Relaxed crystal structures

Mn4OF6 (P42/nmc), relaxed in HSE06:
{"group": "P4_2/nmc", "origin": 2, "cell": {"a": 7.171, "c": 5.177}, "sites": [["Mn", "8g", 0.25, -0.0004, 0.0555], ["O", "2a", 0.75, 0.25, 0.75], ["F", "4d", 0.25, 0.25, 0.3369], ["F", "8f", 0.5406, 0.4594, 0.25]]}

Sn4O5F6 (Cmmm), relaxed in HSE06:
{"group": "Cmmm", "cell": {"a": 12.627, "b": 10.868, "c": 3.307}, "sites": [["Sn", "4i", 0, 0.1755, 0], ["Sn", "4f", 0.25, 0.25, 0.5], ["O", "2a", 0, 0, 0], ["O", "8q", 0.1069, 0.1848, 0.5], ["F", "4i", 0, 0.3512, 0], ["F", "8p", 0.2798, 0.1394, 0]]}

SnOF2 (Immm), relaxed in HSE06:
{"group": "Immm", "cell": {"a": 6.53, "b": 10.841, "c": 3.309}, "sites": [["Sn", "2a", 0, 0, 0], ["Sn", "2d", 0.5, 0, 0.5], ["O", "4f", 0.2979, 0.5, 0], ["F", "4g", 0, 0.1758, 0], ["F", "4h", 0, 0.3859, 0.5]]}

Sb5O7F9 (P1), relaxed in HSE06:
{"group": "P1", "cell": {"a": 7.532, "b": 7.299, "c": 6.666, "alpha": 85.25, "beta": 112.65, "gamma": 85}, "sites": [["Sb", "1a", 0, 0, 0], ["Sb", "1a", 0.4774, 0.4908, 0.0106], ["Sb", "1a", -0.0016, 0.5105, -0.0232], ["Sb", "1a", 0.4652, 0.0152, -0.0191], ["Sb", "1a", 0.9341, 0.3119, 0.4739], ["O", "1a", 0.0309, 0.2479, 0.0825], ["O", "1a", 0.9069, 0.7704, 0.919], ["O", "1a", 0.2045, 0.9699, 0.8979], ["O", "1a", 0.4082, 0.2719, 0.8787], ["O", "1a", 0.2692, 0.5353, 0.1023], ["O", "1a", 0.9474, 0.4872, 0.6788], ["O", "1a", 0.6632, 0.3931, 0.2909], ["F", "1a", 0.7548, 0.0372, 0.079], ["F", "1a", 0.564, 0.7447, 0.0979], ["F", "1a", 0.7053, 0.489, 0.911], ["F", "1a", 0.8263, 0.1166, 0.7093], ["F", "1a", -0.0018, 0.5273, 0.2792], ["F", "1a", 0.1308, 0.9107, 0.297], ["F", "1a", 0.3457, 0.6281, 0.7362], ["F", "1a", 0.4833, 0.957, 0.7243], ["F", "1a", 0.518, 0.0338, 0.2748]]}

TeO2F2 (P21/c), relaxed in r2SCANh:
{"group": "P2_1/c", "cell": {"a": 5.729, "b": 4.813, "c": 5.182, "beta": 114.86}, "sites": [["Te", "2a", 0, 0, 0], ["O", "4e", 0.1065, 0.1872, 0.3527], ["F", "4e", 0.3295, 0.8631, 0.1287]]}

Te15O32F24 (P1), relaxed in HSE06:
{"group": "P1", "cell": {"a": 11.481, "b": 15.447, "c": 6.473, "alpha": 105.91, "beta": 106.8, "gamma": 84.71}, "sites": [["Te", "1a", 0, 0, 0], ["Te", "1a", 0.139, 0.2834, -0.0047], ["Te", "1a", 0.2853, 0.5722, 0.0121], ["Te", "1a", 0.4273, 0.8549, -0.0056], ["Te", "1a", 0.5652, 0.1392, -0.0162], ["Te", "1a", 0.7124, 0.4271, 0.003], ["Te", "1a", 0.8562, 0.7139, 0.0092], ["Te", "1a", 0.2796, 0.0674, -0.0217], ["Te", "1a", 0.4247, 0.3557, -0.0043], ["Te", "1a", 0.5709, 0.6414, 0.0071], ["Te", "1a", 0.712, 0.9277, -0.0045], ["Te", "1a", 0.8535, 0.2125, 0.0002], ["Te", "1a", -0.0006, 0.4991, 0.0094], ["Te", "1a", 0.1455, 0.7883, 0.0211], ["Te", "1a", 0.0815, 0.9248, 0.5035], ["O", "1a", 0.1716, 0.0209, 0.095], ["O", "1a", 0.3088, 0.3025, 0.0797], ["O", "1a", 0.4556, 0.5906, 0.0979], ["O", "1a", 0.5966, 0.8756, 0.0829], ["O", "1a", 0.7352, 0.1606, 0.0817], ["O", "1a", 0.8824, 0.447, 0.0936], ["O", "1a", 0.0246, 0.7394, 0.1109], ["O", "1a", 0.8293, 0.9784, 0.9116], ["O", "1a", 0.6867, 0.6933, 0.9179], ["O", "1a", 0.5421, 0.4081, 0.9128], ["O", "1a", 0.3951, 0.1165, 0.8819], ["O", "1a", 0.2578, 0.8331, 0.905], ["O", "1a", 0.1153, 0.553, 0.9265], ["O", "1a", 0.9693, 0.2645, 0.912], ["O", "1a", 0.9696, 0.1262, 0.0972], ["O", "1a", 0.1142, 0.4101, 0.0935], ["O", "1a", 0.2597, 0.6986, 0.1094], ["O", "1a", 0.3986, 0.9809, 0.0683], ["O", "1a", 0.5382, 0.2654, 0.0761], ["O", "1a", 0.6868, 0.5538, 0.0962], ["O", "1a", 0.8288, 0.8413, 0.0959], ["O", "1a", 0.0284, 0.8723, 0.9045], ["O", "1a", 0.8843, 0.588, 0.9238], ["O", "1a", 0.7383, 0.3009, 0.9105], ["O", "1a", 0.5954, 0.013, 0.8955], ["O", "1a", 0.4546, 0.7284, 0.9165], ["O", "1a", 0.3102, 0.4457, 0.9157], ["O", "1a", 0.1644, 0.1571, 0.8948], ["O", "1a", 0.9894, 0.0067, 0.7105], ["O", "1a", 0.224, 0.9925, 0.6787], ["O", "1a", 0.0137, 0.9985, 0.305], ["O", "1a", 0.195, 0.8663, 0.3025], ["F", "1a", 0.1565, 0.277, 0.2821], ["F", "1a", 0.3021, 0.5661, 0.2989], ["F", "1a", 0.4427, 0.8558, 0.2855], ["F", "1a", 0.5771, 0.1344, 0.2695], ["F", "1a", 0.7264, 0.4228, 0.2901], ["F", "1a", 0.8689, 0.7126, 0.2989], ["F", "1a", 0.8436, 0.7169, 0.7218], ["F", "1a", 0.6982, 0.4323, 0.7165], ["F", "1a", 0.5539, 0.1441, 0.6982], ["F", "1a", 0.4133, 0.8526, 0.7025], ["F", "1a", 0.2691, 0.5776, 0.7249], ["F", "1a", 0.1213, 0.2904, 0.7089], ["F", "1a", 0.3374, 0.1402, 0.2629], ["F", "1a", 0.4777, 0.4225, 0.2874], ["F", "1a", 0.6226, 0.7124, 0.2946], ["F", "1a", 0.7593, -0.001, 0.2841], ["F", "1a", 0.9029, 0.2833, 0.2885], ["F", "1a", 0.0503, 0.5678, 0.2997], ["F", "1a", 0.3721, 0.2889, 0.704], ["F", "1a", 0.5196, 0.571, 0.7188], ["F", "1a", 0.6649, 0.8544, 0.7098], ["F", "1a", 0.803, 0.143, 0.7111], ["F", "1a", 0.9477, 0.4314, 0.7184], ["F", "1a", 0.0913, 0.7135, 0.7362]]}

Te8O17F15 (P-1), relaxed in HSE06:
{"group": "P-1", "cell": {"a": 14.203, "b": 14.219, "c": 12.554, "alpha": 51.35, "beta": 48.09, "gamma": 86.41}, "sites": [["Te", "1a", 0, 0, 0], ["Te", "1e", 0.5, 0.5, 0], ["Te", "1c", 0, 0.5, 0], ["Te", "1d", 0.5, 0, 0], ["Te", "2i", 0.1961, 0.2068, 0.0938], ["Te", "2i", 0.7478, 0.2477, 0.0052], ["Te", "2i", 0.983, 0.2346, 0.0293], ["Te", "2i", 0.225, 0.9746, 0.0486], ["Te", "2i", 0.24, 0.4933, 0.0182], ["Te", "2i", 0.4808, 0.2312, 0.0342], ["O", "2i", 0.9535, 0.059, 0.1213], ["O", "2i", 0.5001, 0.5942, 0.0589], ["O", "2i", 0.9846, 0.5853, 0.0761], ["O", "2i", 0.4686, 0.0623, 0.1121], ["O", "2i", 0.191, 0.302, 0.1534], ["O", "2i", 0.7983, 0.8857, -0.0306], ["O", "2i", 0.7202, 0.3211, 0.1018], ["O", "2i", 0.2304, 0.8215, 0.0934], ["O", "2i", 0.8383, 0.9962, 0.0565], ["O", "2i", 0.3179, 0.481, 0.1005], ["O", "2i", 0.8306, 0.4932, 0.073], ["O", "2i", 0.3032, 0.9534, 0.1332], ["O", "2i", 0.0292, 0.2001, 0.1572], ["O", "2i", 0.621, 0.7751, 0.0099], ["O", "2i", 0.5673, 0.2265, 0.102], ["O", "2i", 0.0738, 0.7323, 0.0865], ["O", "2i", 0.04, 0.0024, 0.4213], ["F", "2i", 0.8483, 0.8022, 0.2961], ["F", "2i", 0.363, 0.3149, 0.3003], ["F", "2i", 0.8503, 0.3112, 0.3048], ["F", "2i", 0.3838, 0.8067, 0.279], ["F", "2i", 0.6574, 0.607, 0.2119], ["F", "2i", 0.6094, 0.0525, 0.2987], ["F", "2i", 0.1157, 0.5601, 0.2901], ["F", "2i", 0.7733, 0.115, 0.3159], ["F", "2i", 0.0187, 0.8226, 0.3534], ["F", "2i", 0.0371, 0.3833, 0.3049], ["F", "2i", 0.2842, 0.1014, 0.3388], ["F", "2i", 0.8078, 0.6438, 0.259], ["F", "2i", 0.5709, 0.8716, 0.259], ["F", "2i", 0.5596, 0.3967, 0.2705], ["F", "2i", 0.3223, 0.6352, 0.272]]}

Te8O17F15 (P1), relaxed in HSE06:
{"group": "P1", "cell": {"a": 14.138, "b": 14.259, "c": 6.469, "alpha": 106.77, "beta": 105.83, "gamma": 86.28}, "sites": [["Te", "1a", 0.008, 0.998, 0.981], ["Te", "1a", 0.505, 0.5002, 0.0135], ["Te", "1a", 0.0037, 0.5007, 0.0033], ["Te", "1a", 0.504, 0.0047, 0.039], ["Te", "1a", 0.2526, 0.2483, -0.0038], ["Te", "1a", 0.7563, 0.7524, 0.0246], ["Te", "1a", 0.7553, 0.2527, 0.0226], ["Te", "1a", 0.254, 0.7462, -0.0047], ["Te", "1a", 0.0002, 0.2508, -0.0128], ["Te", "1a", 0.2449, 0.9952, 0.9798], ["Te", "1a", 0.2536, 0.4979, 0.0024], ["Te", "1a", 0.506, 0.2522, 0.0255], ["Te", "1a", 0.0045, 0.7492, 0.0051], ["Te", "1a", 0.7617, 0.0033, 0.0393], ["Te", "1a", 0.7553, 0.5019, 0.015], ["Te", "1a", 0.5067, 0.7514, 0.0209], ["O", "1a", 0.0401, 0.133, 0.058], ["O", "1a", 0.5441, 0.6337, 0.1021], ["O", "1a", 0.044, 0.6337, 0.0947], ["O", "1a", 0.5411, 0.1389, 0.1288], ["O", "1a", 0.2922, 0.3822, 0.0913], ["O", "1a", 0.7984, 0.8854, 0.1207], ["O", "1a", 0.7942, 0.3858, 0.1027], ["O", "1a", 0.2867, 0.8803, 0.0741], ["O", "1a", 0.9675, 0.8664, 0.9224], ["O", "1a", 0.4682, 0.3659, 0.9266], ["O", "1a", 0.9606, 0.3685, 0.9093], ["O", "1a", 0.4688, 0.8699, 0.9437], ["O", "1a", 0.2141, 0.115, 0.8993], ["O", "1a", 0.7161, 0.6188, 0.9301], ["O", "1a", 0.72, 0.1188, 0.951], ["O", "1a", 0.2158, 0.6129, 0.9104], ["O", "1a", 0.8989, 0.0368, 0.112], ["O", "1a", 0.3871, 0.5389, 0.0987], ["O", "1a", 0.8887, 0.5415, 0.1016], ["O", "1a", 0.3793, 0.0397, 0.1076], ["O", "1a", 0.1336, 0.2901, 0.0718], ["O", "1a", 0.6408, 0.7909, 0.1217], ["O", "1a", 0.6402, 0.2914, 0.1228], ["O", "1a", 0.1374, 0.7863, 0.0833], ["O", "1a", 0.1107, 0.9558, 0.8311], ["O", "1a", 0.6222, 0.461, 0.9259], ["O", "1a", 0.1192, 0.4597, 0.9079], ["O", "1a", 0.6271, 0.9676, 0.9737], ["O", "1a", 0.3729, 0.2104, 0.9226], ["O", "1a", 0.8708, 0.712, 0.9244], ["O", "1a", 0.8671, 0.2118, 0.9128], ["O", "1a", 0.3734, 0.7094, 0.9155], ["O", "1a", 0.118, -0.0019, 0.253], ["O", "1a", 0.1988, 0.0509, 0.2571], ["F", "1a", 0.5646, 0.4993, 0.3038], ["F", "1a", 0.0655, 0.4956, 0.2895], ["F", "1a", 0.5565, 1.0049, 0.3324], ["F", "1a", 0.3065, 0.2442, 0.287], ["F", "1a", 0.8195, 0.7468, 0.3098], ["F", "1a", 0.8214, 0.2537, 0.3107], ["F", "1a", 0.3132, 0.7468, 0.2869], ["F", "1a", 0.9299, -0.0017, 0.7028], ["F", "1a", 0.4457, 0.5015, 0.7233], ["F", "1a", 0.9416, 0.5056, 0.7171], ["F", "1a", 0.4515, 0.0056, 0.7463], ["F", "1a", 0.1979, 0.2514, 0.7054], ["F", "1a", 0.6941, 0.7583, 0.7393], ["F", "1a", 0.6887, 0.2521, 0.7349], ["F", "1a", 0.1949, 0.7444, 0.7028], ["F", "1a", 1.0008, 0.3092, 0.2813], ["F", "1a", 0.2474, 0.5602, 0.2901], ["F", "1a", 0.4964, 0.3175, 0.3091], ["F", "1a", 1.0045, 0.8133, 0.2965], ["F", "1a", 0.7669, 0.0662, 0.3338], ["F", "1a", 0.7514, 0.5629, 0.305], ["F", "1a", 0.4985, 0.8094, 0.3088], ["F", "1a", -0.0007, 0.1931, 0.6926], ["F", "1a", 0.2673, 0.9374, 0.7043], ["F", "1a", 0.2604, 0.436, 0.715], ["F", "1a", 0.5154, 0.1864, 0.7421], ["F", "1a", 0.0047, 0.6871, 0.7132], ["F", "1a", 0.7565, 0.941, 0.7446], ["F", "1a", 0.7584, 0.4406, 0.7247], ["F", "1a", 0.5146, 0.6938, 0.7325]]}

Te8O17F15 (P1), relaxed in HSE06:
{"group": "P1", "cell": {"a": 14.175, "b": 14.195, "c": 7.859, "alpha": 102.92, "beta": 111.52, "gamma": 86.24}, "sites": [["Te", "1a", 0.021, 0.997, 0.095], ["Te", "1a", 0.4931, 0.4978, -0.0159], ["Te", "1a", -0.0071, 0.4955, -0.0188], ["Te", "1a", 0.4923, -0.0027, -0.0181], ["Te", "1a", 0.2432, 0.2486, -0.0097], ["Te", "1a", 0.7429, 0.7475, -0.019], ["Te", "1a", 0.7423, 0.2474, -0.0186], ["Te", "1a", 0.2439, 0.747, -0.0152], ["Te", "1a", -0.0057, 0.2455, -0.0069], ["Te", "1a", 0.2402, -0.0022, -0.0126], ["Te", "1a", 0.2437, 0.4975, -0.0145], ["Te", "1a", 0.492, 0.2477, -0.0165], ["Te", "1a", -0.0068, 0.748, -0.0164], ["Te", "1a", 0.744, -0.0029, -0.0239], ["Te", "1a", 0.7427, 0.4973, -0.018], ["Te", "1a", 0.4933, 0.7475, -0.0175], ["O", "1a", 0.0366, 0.1297, 0.0745], ["O", "1a", 0.5369, 0.6289, 0.0583], ["O", "1a", 0.0356, 0.6272, 0.0501], ["O", "1a", 0.5351, 0.1285, 0.0572], ["O", "1a", 0.2874, 0.3794, 0.0636], ["O", "1a", 0.7869, 0.8786, 0.0537], ["O", "1a", 0.7855, 0.3787, 0.0575], ["O", "1a", 0.2865, 0.8784, 0.0589], ["O", "1a", 0.9567, 0.8722, 0.9345], ["O", "1a", 0.4489, 0.3668, 0.9097], ["O", "1a", 0.9516, 0.3639, 0.9109], ["O", "1a", 0.4493, 0.866, 0.9067], ["O", "1a", 0.199, 0.1178, 0.9168], ["O", "1a", 0.6994, 0.6164, 0.9076], ["O", "1a", 0.6983, 0.1163, 0.9045], ["O", "1a", 0.2003, 0.6159, 0.9086], ["O", "1a", 0.8794, 0.0349, 0.0332], ["O", "1a", 0.3813, 0.5351, 0.0611], ["O", "1a", 0.8803, 0.5339, 0.0552], ["O", "1a", 0.3779, 0.0335, 0.0534], ["O", "1a", 0.1317, 0.2855, 0.0676], ["O", "1a", 0.6308, 0.785, 0.057], ["O", "1a", 0.6296, 0.2842, 0.0563], ["O", "1a", 0.1327, 0.7835, 0.0637], ["O", "1a", 0.1031, 0.9661, 0.9331], ["O", "1a", 0.6049, 0.4606, 0.9075], ["O", "1a", 0.1064, 0.4593, 0.9087], ["O", "1a", 0.606, 0.9609, 0.9095], ["O", "1a", 0.3544, 0.2111, 0.911], ["O", "1a", 0.8555, 0.7104, 0.9071], ["O", "1a", 0.8551, 0.2112, 0.9085], ["O", "1a", 0.3556, 0.7104, 0.9074], ["O", "1a", 0.9061, 0.9634, 0.5523], ["O", "1a", 0.9664, -0.0184, 0.4911], ["F", "1a", 0.5677, 0.4865, 0.2255], ["F", "1a", 0.0668, 0.4879, 0.225], ["F", "1a", 0.5652, 0.9866, 0.2244], ["F", "1a", 0.3188, 0.2368, 0.2311], ["F", "1a", 0.817, 0.7374, 0.2235], ["F", "1a", 0.8154, 0.2357, 0.2234], ["F", "1a", 0.3193, 0.7355, 0.2259], ["F", "1a", 0.4186, 0.5093, 0.7428], ["F", "1a", 0.9194, 0.505, 0.7382], ["F", "1a", 0.4183, 0.0081, 0.7397], ["F", "1a", 0.1682, 0.2594, 0.7483], ["F", "1a", 0.6688, 0.7582, 0.7391], ["F", "1a", 0.6684, 0.2594, 0.74], ["F", "1a", 0.1689, 0.7589, 0.7439], ["F", "1a", 1.0001, 0.3042, 0.2311], ["F", "1a", 0.2547, 0.0494, 0.2351], ["F", "1a", 0.252, 0.5519, 0.2263], ["F", "1a", 0.5027, 0.3007, 0.226], ["F", "1a", 1.0058, 0.7971, 0.2311], ["F", "1a", 0.7563, 0.0502, 0.2205], ["F", "1a", 0.7524, 0.5512, 0.2238], ["F", "1a", 0.5026, 0.8011, 0.2241], ["F", "1a", -0.0132, 0.1886, 0.7529], ["F", "1a", 0.2237, 0.9453, 0.7412], ["F", "1a", 0.2356, 0.4433, 0.7448], ["F", "1a", 0.4814, 0.1946, 0.7409], ["F", "1a", -0.0167, 0.6998, 0.7399], ["F", "1a", 0.7299, 0.9433, 0.732], ["F", "1a", 0.7329, 0.4442, 0.74], ["F", "1a", 0.4841, 0.6939, 0.7409]]}
